Relaxed structures: NbRhGe

In NbRhGe, every Ge atom was replaced by Si or Pb. Each began in the structure of NbRhGe, and the atoms and the lattice relaxed within its symmetry.

NbRhGe (F-43m), relaxed in PBEsol (VASP):
{"group": "F-43m", "cell": {"a": 5.907}, "sites": [["Ge", "4b", 0, 0, 0.5], ["Nb", "4a", 0, 0, 0], ["Rh", "4c", 0.25, 0.25, 0.25]]}

NbRhSi (F-43m), relaxed in PBEsol (VASP):
{"group": "F-43m", "cell": {"a": 5.844}, "sites": [["Nb", "4a", 0, 0, 0], ["Rh", "4c", 0.25, 0.25, 0.25], ["Si", "4b", 0, 0, 0.5]]}

NbRhPb (F-43m), relaxed in PBEsol (VASP):
{"group": "F-43m", "cell": {"a": 6.21}, "sites": [["Nb", "4a", 0, 0, 0], ["Pb", "4b", 0, 0, 0.5], ["Rh", "4c", 0.25, 0.25, 0.25]]}

NbRhSi (F-43m), held on the lattice of NbRhGe, relaxed in r2SCAN (VASP):
{"group": "F-43m", "cell": {"a": 5.941}, "sites": [["Nb", "4a", 0, 0, 0], ["Rh", "4c", 0.25, 0.25, 0.25], ["Si", "4b", 0, 0, 0.5]]}

NbRhSi (F-43m), held on the lattice of NbRhGe, relaxed in PBEsol (VASP):
{"group": "F-43m", "cell": {"a": 5.907}, "sites": [["Nb", "4a", 0, 0, 0], ["Rh", "4c", 0.25, 0.25, 0.25], ["Si", "4b", 0, 0, 0.5]]}
